Relaxed structures from a DFT study of Fe on Si's site at the perfect screw dislocation in Si (Fd-3m)

They can include metastable forms and reference structures, such as a clean host or a free molecule. Learned potentials proposed many of the starting structures, and made any amorphous part.

The defect in the dipole's cell (FeSi575, charge +2, net moment 2 μB), relaxed in r2SCAN:
576
Lattice="20.3435 -18.8596 1.9249 19.8426 18.8596 -1.9245 0 0 15.3992" pbc="T T T"
Si 28.894 9.814 -0.951
Si 13.28 8.969 -0.7
Si 26.663 9.061 -0.735
Si 13.275 6.612 -0.63
Si 15.501 9.772 -0.557
Si 24.411 13.007 -0.576
Si 17.764 5.876 -0.467
Si 24.45 5.918 -0.539
Si 19.983 6.679 -0.456
Si 19.974 9.038 -0.498
Si 22.196 9.84 -0.54
Si 15.498 12.131 -0.523
Si 22.188 12.202 -0.485
Si 17.716 12.932 -0.446
Si 17.792 3.52 -0.325
Si 17.692 15.29 -0.308
Si 19.903 16.104 -0.288
Si 13.567 -0.45 0.048
Si 15.733 0.363 -0.031
Si 39.028 0.385 0.016
Si 19.83 18.457 -0.034
Si 5.587 0.442 0.084
Si 32.23 0.368 0.144
Si 24.661 -3.501 0.384
Si 13.501 -2.81 0.362
Si 29.042 0.399 0.383
Si 5.483 2.788 0.364
Si 34.53 3.496 0.428
Si 26.887 -2.706 0.524
Si 11.315 -3.7 0.648
Si 32.309 2.712 0.601
Si 7.715 3.514 0.611
Si 11.306 -6.019 0.724
Si 7.709 5.889 0.702
Si 29.152 -6.648 0.821
Si 30.026 6.665 0.854
Si 30.023 9.026 0.926
Si 9.053 -6.686 1.048
Si 9.924 6.659 1.045
Si 9.926 9.024 0.959
Si 31.352 -5.832 1.145
Si 27.787 5.951 1.146
Si 31.324 -3.426 1.194
Si 27.792 3.612 1.208
Si 12.156 9.785 1.172
Si 25.55 9.844 1.234
Si 12.2 2.679 1.347
Si 14.408 5.843 1.336
Si 25.544 12.211 1.301
Si 6.759 -2.663 1.381
Si 16.63 6.643 1.434
Si 23.331 6.7 1.396
Si 16.624 9.002 1.383
Si 23.321 9.061 1.367
Si 18.845 9.803 1.426
Si 14.376 12.918 1.389
Si 4.541 -3.487 1.504
Si 33.572 -2.786 1.531
Si 25.592 2.774 1.512
Si 14.422 3.485 1.488
Si 21.109 5.902 1.473
Si 18.836 12.161 1.473
Si 21.053 12.966 1.462
Si 10.28 -0.547 1.607
Si 18.921 2.736 1.631
Si 21.134 3.543 1.606
Si 21.024 15.322 1.61
Si 25.584 0.416 1.805
Si 16.785 -0.428 1.95
Si 23.396 -0.384 1.891
Si 33.51 -0.445 1.905
Si 2.18 0.415 1.912
Si 12.4 0.355 1.883
Si 18.994 0.384 1.896
Si 6.668 -0.338 2.031
Si 35.72 0.374 1.956
Si 19.149 -16.122 2.198
Si 21.361 -15.308 2.211
Si 21.29 -3.534 2.201
Si 16.832 -2.783 2.185
Si 23.504 -2.725 2.246
Si 21.347 -12.95 2.343
Si 19.096 -6.693 2.341
Si 21.316 -5.89 2.348
Si 14.619 -3.585 2.292
Si 35.664 2.717 2.298
Si 4.356 3.574 2.289
Si 16.887 -12.211 2.389
Si 23.565 -12.146 2.413
Si 16.882 -9.852 2.435
Si 23.569 -9.786 2.442
Si 19.103 -9.052 2.389
Si 14.632 -5.942 2.426
Si 14.664 -13.005 2.487
Si 25.799 -6.624 2.508
Si 10.15 -2.771 2.515
Si 12.416 -9.09 2.632
Si 25.789 -8.979 2.577
Si 12.416 -6.74 2.636
Si 28.057 -3.493 2.568
Si 31.159 3.526 2.609
Si 28.036 -5.859 2.695
Si 8.809 2.87 2.657
Si 31.156 5.88 2.726
Si 8.703 0.564 2.935
Si 28.847 0.564 2.874
Si 28.896 9.827 2.904
Si 7.933 -5.866 3.038
Si 11.057 5.851 3.036
Si 32.498 -6.715 3.074
Si 28.918 2.872 3.094
Si 26.677 6.691 3.133
Si 13.275 9.001 3.144
Si 26.669 9.056 3.131
Si 7.941 -3.496 3.159
Si 30.264 -2.752 3.197
Si 11.057 3.485 3.181
Si 13.28 6.637 3.218
Si 24.449 5.922 3.315
Si 19.97 9.033 3.349
Si 15.501 9.78 3.292
Si 22.192 9.834 3.307
Si 15.494 12.138 3.325
Si 24.406 12.997 3.263
Si 34.705 -3.585 3.448
Si 24.472 3.565 3.436
Si 17.757 5.869 3.38
Si 19.978 6.674 3.389
Si 22.184 12.195 3.363
Si 17.714 12.938 3.406
Si 3.389 -2.719 3.484
Si 15.563 2.7 3.469
Si 22.258 2.765 3.548
Si 17.781 3.511 3.519
Si 17.69 15.296 3.546
Si 36.918 -2.783 3.558
Si 19.9 16.106 3.568
Si 26.794 -0.343 3.718
Si 3.231 -0.378 3.829
Si 20.121 -0.4 3.84
Si 36.882 -0.431 3.825
Si 15.605 0.357 3.827
Si 22.32 0.412 3.802
Si 13.378 -0.456 3.929
Si 5.397 0.436 3.901
Si 32.518 0.368 3.926
Si 39.082 0.385 3.857
Si 19.83 18.456 3.853
Si 22.489 -16.094 4.111
Si 17.956 -3.564 4.123
Si 20.169 -2.753 4.098
Si 18.036 -15.339 4.159
Si 24.648 -3.485 4.232
Si 13.487 -2.801 4.21
Si 30.407 -0.556 4.181
Si 5.468 2.795 4.215
Si 18.012 -12.981 4.294
Si 24.687 -12.93 4.339
Si 20.232 -12.177 4.278
Si 20.226 -9.817 4.316
Si 15.759 -6.719 4.338
Si 22.445 -6.653 4.297
Si 17.978 -5.92 4.26
Si 26.869 -2.67 4.348
Si 34.525 3.496 4.279
Si 15.763 -9.076 4.376
Si 22.448 -9.014 4.354
Si 24.668 -5.848 4.391
Si 32.305 2.693 4.428
Si 13.546 -12.227 4.457
Si 26.909 -12.148 4.508
Si 13.543 -9.876 4.515
Si 26.912 -9.793 4.516
Si 11.254 -3.524 4.462
Si 7.653 3.685 4.497
Si 11.265 -5.899 4.56
Si 7.667 6.003 4.569
Si 29.152 -6.687 4.681
Si 30.02 6.67 4.709
Si 29.141 -9.044 4.76
Si 9.929 9.021 4.814
Si 30.02 9.029 4.777
Si 9.048 -6.668 4.905
Si 9.919 6.665 4.892
Si 31.402 -6.02 5.003
Si 27.804 5.895 5.032
Si 31.416 -3.701 5.062
Si 27.809 3.527 5.121
Si 12.161 9.763 5.053
Si 25.537 9.861 5.078
Si 6.766 -2.695 5.203
Si 12.211 2.651 5.225
Si 14.405 5.838 5.185
Si 23.322 6.703 5.245
Si 16.623 9 5.232
Si 23.316 9.062 5.216
Si 25.531 12.219 5.15
Si 4.545 -3.504 5.343
Si 14.43 3.472 5.343
Si 21.102 5.905 5.321
Si 16.63 6.639 5.284
Si 18.846 9.803 5.276
Si 18.837 12.164 5.323
Si 14.381 12.909 5.25
Si 21.058 12.969 5.313
Si 33.596 -2.812 5.384
Si 25.584 2.785 5.371
Si 8.68 0.532 5.458
Si 18.912 2.738 5.475
Si 21.125 3.547 5.451
Si 21.03 15.328 5.461
Si 25.683 0.439 5.644
Si 33.669 -0.458 5.75
Si 6.559 -0.372 5.739
Si 16.785 -0.431 5.75
Si 23.462 -0.373 5.745
Si 18.979 0.384 5.717
Si 2.191 0.412 5.818
Si 35.829 0.361 5.805
Si 12.297 0.325 5.877
Si 19.167 -16.123 6.046
Si 16.826 -2.783 6.025
Si 21.377 -15.314 6.06
Si 14.614 -3.589 6.136
Si 21.293 -3.527 6.055
Si 23.508 -2.716 6.102
Si 35.677 2.703 6.135
Si 4.355 3.573 6.147
Si 21.356 -12.956 6.192
Si 16.888 -12.207 6.241
Si 19.104 -9.048 6.242
Si 19.097 -6.689 6.195
Si 21.317 -5.885 6.201
Si 14.667 -13.006 6.345
Si 23.574 -12.154 6.263
Si 16.882 -9.848 6.288
Si 23.568 -9.797 6.292
Si 14.632 -5.944 6.267
Si 25.794 -9.016 6.421
Si 12.408 -6.725 6.439
Si 25.789 -6.654 6.351
Si 28.011 -3.51 6.386
Si 8.815 2.755 6.366
Si 12.41 -9.081 6.457
Si 28.013 -5.875 6.536
Si 10.16 -2.881 6.508
Si 31.127 3.488 6.457
Si 31.139 5.856 6.57
Si 30.363 -0.592 6.674
Si 10.261 -0.575 6.783
Si 28.891 9.822 6.753
Si 7.916 -5.862 6.896
Si 30.258 -2.902 6.903
Si 11.039 5.844 6.882
Si 32.51 -6.749 6.981
Si 7.911 -3.496 7.037
Si 11.025 3.477 7.005
Si 26.655 6.729 6.957
Si 13.28 8.967 7.005
Si 26.657 9.077 6.966
Si 28.911 2.765 7.056
Si 13.275 6.611 7.072
Si 15.5 9.77 7.145
Si 24.412 13.002 7.123
Si 17.765 5.876 7.232
Si 24.442 5.927 7.162
Si 19.986 6.677 7.243
Si 19.974 9.037 7.202
Si 22.197 9.838 7.16
Si 15.497 12.129 7.182
Si 22.188 12.2 7.215
Si 34.709 -3.596 7.307
Si 3.405 -2.722 7.331
Si 15.582 2.709 7.328
Si 24.454 3.571 7.289
Si 17.714 12.933 7.259
Si 36.916 -2.787 7.419
Si 22.242 2.768 7.393
Si 17.795 3.519 7.375
Si 17.687 15.292 7.403
Si 19.897 16.104 7.42
Si 32.383 0.315 7.607
Si 22.286 0.413 7.622
Si 3.354 -0.378 7.7
Si 13.571 -0.448 7.747
Si 20.082 -0.4 7.675
Si 26.649 -0.38 7.681
Si 36.869 -0.438 7.718
Si 15.739 0.365 7.668
Si 39.054 0.383 7.731
Si 19.813 18.454 7.697
Si 5.581 0.44 7.79
Si 20.156 -2.753 7.945
Si 28.76 0.542 7.933
Si 22.488 -16.092 7.975
Si 18.042 -15.338 8.003
Si 17.945 -3.561 7.971
Si 18.017 -12.982 8.141
Si 20.233 -12.179 8.124
Si 22.44 -6.662 8.147
Si 17.968 -5.919 8.111
Si 24.643 -3.506 8.081
Si 13.502 -2.808 8.062
Si 5.48 2.785 8.067
Si 34.522 3.47 8.109
Si 24.688 -12.93 8.2
Si 20.226 -9.821 8.164
Si 15.755 -9.079 8.227
Si 22.446 -9.02 8.202
Si 15.748 -6.72 8.19
Si 24.661 -5.865 8.237
Si 26.861 -2.703 8.214
Si 32.305 2.645 8.234
Si 13.528 -12.225 8.304
Si 11.316 -3.697 8.348
Si 7.712 3.51 8.313
Si 26.903 -12.131 8.406
Si 13.526 -9.86 8.361
Si 26.907 -9.782 8.393
Si 11.306 -6.016 8.425
Si 7.707 5.884 8.405
Si 29.144 -6.681 8.525
Si 29.142 -9.041 8.612
Si 30.019 6.671 8.557
Si 30.023 9.031 8.629
Si 9.053 -6.68 8.75
Si 9.922 6.652 8.749
Si 9.923 9.015 8.665
Si 31.368 -5.94 8.856
Si 31.366 -3.585 8.914
Si 27.759 3.681 8.935
Si 27.768 6 8.866
Si 12.155 9.765 8.89
Si 25.549 9.845 8.942
Si 12.201 2.679 9.048
Si 14.408 5.845 9.04
Si 25.545 12.211 9.004
Si 6.758 -2.664 9.081
Si 16.631 6.642 9.134
Si 23.33 6.702 9.102
Si 16.624 9 9.084
Si 23.321 9.062 9.07
Si 18.846 9.802 9.127
Si 14.37 12.911 9.096
Si 4.541 -3.491 9.204
Si 33.575 -2.812 9.229
Si 25.573 2.792 9.215
Si 14.423 3.485 9.19
Si 21.109 5.902 9.177
Si 18.836 12.161 9.175
Si 21.054 12.964 9.163
Si 10.282 -0.546 9.306
Si 18.922 2.737 9.334
Si 21.136 3.543 9.313
Si 21.023 15.321 9.313
Si 33.462 -0.468 9.548
Si 25.492 0.433 9.519
Si 23.332 -0.381 9.602
Si 2.168 0.412 9.63
Si 12.403 0.356 9.583
Si 18.998 0.384 9.604
Si 35.68 0.351 9.641
Si 16.788 -0.427 9.653
Si 6.669 -0.339 9.733
Si 19.156 -16.123 9.901
Si 21.365 -15.309 9.914
Si 21.281 -3.538 9.901
Si 16.834 -2.782 9.887
Si 23.489 -2.723 9.943
Si 21.348 -12.952 10.044
Si 19.092 -6.698 10.042
Si 21.31 -5.894 10.049
Si 14.62 -3.584 9.992
Si 35.65 2.698 9.986
Si 4.353 3.572 9.993
Si 16.882 -12.22 10.087
Si 23.565 -12.15 10.114
Si 16.877 -9.859 10.135
Si 23.565 -9.792 10.143
Si 19.099 -9.057 10.089
Si 14.633 -5.941 10.127
Si 14.659 -13.025 10.18
Si 25.788 -6.636 10.205
Si 28.025 -3.515 10.248
Si 10.151 -2.769 10.215
Si 12.416 -9.087 10.332
Si 25.783 -8.989 10.276
Si 12.416 -6.738 10.337
Si 31.158 3.478 10.27
Si 28.02 -5.876 10.388
Si 28.788 0.544 10.414
Si 8.809 2.869 10.358
Si 31.156 5.844 10.407
Si 8.705 0.563 10.635
Si 28.896 9.828 10.607
Si 7.933 -5.864 10.74
Si 11.057 5.85 10.739
Si 32.498 -6.742 10.807
Si 30.249 -2.84 10.818
Si 28.915 2.841 10.764
Si 26.669 9.063 10.846
Si 7.942 -3.495 10.86
Si 11.057 3.484 10.883
Si 13.28 6.635 10.926
Si 26.677 6.7 10.86
Si 13.274 8.998 10.86
Si 24.45 5.925 11.024
Si 15.501 9.779 10.995
Si 22.193 9.834 11.009
Si 15.493 12.136 11.029
Si 24.407 12.996 10.965
Si 17.758 5.868 11.081
Si 19.979 6.672 11.092
Si 19.971 9.032 11.05
Si 22.186 12.194 11.063
Si 17.711 12.939 11.107
Si 34.69 -3.592 11.159
Si 3.389 -2.721 11.186
Si 15.565 2.699 11.17
Si 17.782 3.51 11.222
Si 24.476 3.567 11.152
Si 17.683 15.297 11.249
Si 36.897 -2.784 11.268
Si 22.262 2.765 11.258
Si 19.894 16.106 11.269
Si 26.774 -0.337 11.372
Si 3.234 -0.38 11.534
Si 15.608 0.356 11.53
Si 22.318 0.414 11.535
Si 19.815 18.458 11.549
Si 13.38 -0.456 11.631
Si 20.121 -0.399 11.559
Si 36.782 -0.435 11.56
Si 32.408 0.329 11.576
Si 5.399 0.437 11.604
Si 39.014 0.377 11.581
Si 30.3 -0.659 11.68
Si 22.485 -16.096 11.818
Si 17.957 -3.565 11.825
Si 20.17 -2.753 11.802
Si 18.024 -15.349 11.855
Si 24.644 -3.483 11.922
Si 13.488 -2.801 11.911
Si 5.469 2.796 11.917
Si 18.006 -12.989 11.992
Si 24.685 -12.932 12.042
Si 20.226 -12.181 11.978
Si 20.224 -9.821 12.016
Si 15.758 -6.723 12.039
Si 22.444 -6.654 11.997
Si 17.976 -5.923 11.962
Si 26.859 -2.658 12.029
Si 34.51 3.48 11.967
Si 13.54 -12.241 12.148
Si 15.759 -9.082 12.075
Si 22.446 -9.015 12.054
Si 24.666 -5.846 12.088
Si 32.293 2.664 12.107
Si 26.907 -12.149 12.21
Si 13.541 -9.887 12.211
Si 26.909 -9.795 12.217
Si 11.255 -3.523 12.162
Si 7.654 3.687 12.198
Si 11.265 -5.898 12.26
Si 7.668 6.006 12.269
Si 29.141 -6.688 12.381
Si 30.03 6.648 12.398
Si 29.136 -9.044 12.461
Si 9.928 9.028 12.515
Si 30.023 9.013 12.471
Si 9.05 -6.667 12.606
Si 9.92 6.67 12.593
Si 31.38 -6.005 12.718
Si 27.825 5.855 12.736
Si 31.358 -3.676 12.764
Si 27.852 3.466 12.826
Si 12.154 9.784 12.761
Si 25.536 9.864 12.787
Si 6.768 -2.694 12.902
Si 12.211 2.649 12.925
Si 14.407 5.833 12.887
Si 16.625 8.999 12.932
Si 23.317 9.062 12.92
Si 25.532 12.221 12.855
Si 14.375 12.914 12.95
Si 4.548 -3.505 13.043
Si 14.43 3.469 13.043
Si 21.102 5.904 13.024
Si 16.63 6.638 12.985
Si 23.322 6.702 12.951
Si 18.847 9.802 12.975
Si 18.84 12.163 13.02
Si 21.06 12.969 13.01
Si 33.549 -2.831 13.087
Si 25.611 2.771 13.075
Si 8.684 0.533 13.156
Si 18.914 2.737 13.178
Si 21.127 3.547 13.157
Si 21.034 15.328 13.155
Si 6.565 -0.371 13.438
Si 18.978 0.383 13.429
Si 25.762 0.429 13.362
Si 33.419 -0.495 13.503
Si 16.785 -0.432 13.456
Si 23.515 -0.371 13.461
Si 35.65 0.344 13.549
Si 2.181 0.414 13.515
Si 12.296 0.324 13.577
Si 19.148 -16.128 13.75
Si 16.826 -2.784 13.726
Si 21.364 -15.318 13.762
Si 14.614 -3.591 13.836
Si 21.302 -3.525 13.757
Si 23.522 -2.716 13.804
Si 35.637 2.697 13.843
Si 4.354 3.577 13.846
Si 21.351 -12.957 13.892
Si 16.88 -12.215 13.938
Si 19.101 -9.051 13.941
Si 19.099 -6.69 13.895
Si 21.319 -5.884 13.902
Si 14.659 -13.019 14.038
Si 23.572 -12.151 13.964
Si 16.879 -9.854 13.987
Si 23.573 -9.79 13.991
Si 25.804 -6.63 14.049
Si 14.632 -5.947 13.967
Si 25.8 -8.998 14.12
Si 12.408 -6.729 14.138
Si 28.034 -3.449 14.063
Fe 30.552 -0.338 14.112
Si 8.817 2.756 14.064
Si 12.41 -9.088 14.154
Si 28.031 -5.83 14.233
Si 10.16 -2.881 14.208
Si 31.168 3.484 14.158
Si 31.151 5.853 14.266
Si 30.234 -2.625 14.535
Si 10.261 -0.575 14.483
Si 7.917 -5.862 14.596
Si 11.04 5.846 14.58
Si 32.494 -6.718 14.693
Si 7.912 -3.496 14.737
Si 29.003 2.651 14.739
Si 11.026 3.478 14.704
Si 26.669 6.707 14.651
Si 34.693 -3.591 15.006
Si 3.408 -2.72 15.027
Si 15.581 2.706 15.027
Si 24.47 3.56 14.987
Si 36.902 -2.784 15.118
Si 22.254 2.764 15.093
Si 22.315 0.409 15.326
Si 3.362 -0.376 15.388
Si 20.101 -0.4 15.378
Si 26.832 -0.383 15.39
Si 36.828 -0.434 15.402
Si 20.163 -2.752 15.646
Si 22.484 -16.09 15.673
Si 18.016 -15.353 15.704
Si 17.949 -3.559 15.671
Si 18.004 -12.992 15.84
Si 20.225 -12.184 15.823
Si 22.447 -6.659 15.846
Si 17.97 -5.918 15.81
Si 24.691 -12.925 15.899
Si 20.225 -9.824 15.863
Si 15.756 -9.078 15.925
Si 22.447 -9.019 15.902
Si 15.75 -6.719 15.889
Si 24.67 -5.859 15.937
Si 13.535 -12.224 16.001
Si 26.906 -12.121 16.105
Si 13.528 -9.86 16.059
Si 26.914 -9.767 16.091
Si 29.149 -9.016 16.309
